Relaxed structures: P63/mmc TiSe(10-10) on P4/nmm Ta2Se(001)

1 cell of TiSe(10-10) on 2 of Ta2Se(001), with [1-210] along [100]; the film is strained by −0.3% and −1.4% in the plane and +0.7% along its normal. The learned potential PET-MAD placed the film on the substrate, for up to three pairs of terminations. DFT then relaxed up to 6 Å on each side of the interface, with the rest of the substrate held and the rest of the film rigid, and the same atoms of each slab alone.

The interface (16 Se, 16 Ta and 8 Ti atoms), relaxed in r2SCAN+rVV10:
40
Lattice="3.3664 0 0 0 6.7328 0 0 0 43.2" pbc="T T F"
Se 3.364 1.685 6.691
Se 3.364 5.052 6.691
Ta 1.68 3.363 7.9
Ta 1.68 6.729 7.9
Ta 0.001 1.684 9.502
Ta 0.001 5.05 9.502
Ta 1.683 0 11.021
Ta 1.683 3.366 11.021
Ta 0 1.683 12.648
Ta 0 5.05 12.648
Se 1.683 0 13.861
Se 1.683 3.366 13.861
Se 0 1.683 16.638
Se 0 5.05 16.638
Ta 1.683 0 17.851
Ta 1.683 3.366 17.851
Ta 0 1.683 19.478
Ta 0 5.05 19.478
Ta 1.684 3.383 21.012
Ta 1.683 6.717 21.012
Ta 0.001 1.685 22.602
Ta 0.001 5.051 22.732
Se 1.685 0.103 23.907
Se 1.684 3.267 23.907
Se 0.002 5.051 25.875
Ti 1.685 3.478 26.958
Ti 1.685 6.625 26.957
Se 0.002 1.685 27.623
Se 1.686 5.053 28.859
Ti 0.003 0.048 29.648
Ti 0.003 3.323 29.647
Se 1.686 1.686 30.741
Se 0.004 5.054 31.776
Ti 1.686 3.411 32.805
Ti 1.686 6.692 32.806
Se 0.002 1.687 33.617
Se 1.688 5.053 34.92
Ti 0.003 0.199 35.53
Ti 0.004 3.17 35.531
Se 1.688 1.685 36.834

The slab of P4/nmm Ta2Se(001) alone (8 Se and 16 Ta atoms), relaxed in r2SCAN+rVV10:
24
Lattice="3.3664 0 0 0 6.7328 0 0 0 30.24" pbc="T T F"
Se 3.364 1.685 6.559
Se 3.364 5.052 6.559
Ta 1.68 3.363 7.768
Ta 1.68 6.729 7.768
Ta 0.001 1.684 9.37
Ta 0.001 5.05 9.37
Ta 1.683 0 10.889
Ta 1.683 3.366 10.889
Ta 0 1.683 12.516
Ta 0 5.05 12.516
Se 1.683 0 13.729
Se 1.683 3.366 13.729
Se 0 1.683 16.506
Se 0 5.05 16.506
Ta 1.683 0 17.719
Ta 1.683 3.366 17.719
Ta 0 1.683 19.346
Ta 0 5.05 19.346
Ta 1.683 0.001 20.872
Ta 1.683 3.367 20.872
Ta 0.001 1.685 22.493
Ta 0.001 5.051 22.493
Se 1.684 0.001 23.729
Se 1.684 3.368 23.729

The strained slab of P63/mmc TiSe(10-10) alone (8 Se and 8 Ti atoms), relaxed in r2SCAN+rVV10:
16
Lattice="3.3664 0 0 0 6.7328 0 0 0 25.6" pbc="T T F"
Se 0.009 5.063 7.232
Ti 1.692 3.539 8.495
Ti 1.692 6.586 8.495
Se 0.01 1.696 9.102
Se 1.694 5.063 10.399
Ti 0.011 0.056 11.171
Ti 0.011 3.336 11.171
Se 1.694 1.696 12.252
Se 0.011 5.064 13.293
Ti 1.693 3.421 14.322
Ti 1.693 6.703 14.323
Se 0.009 1.697 15.134
Se 1.695 5.063 16.437
Ti 0.01 0.209 17.047
Ti 0.011 3.181 17.048
Se 1.695 1.696 18.351
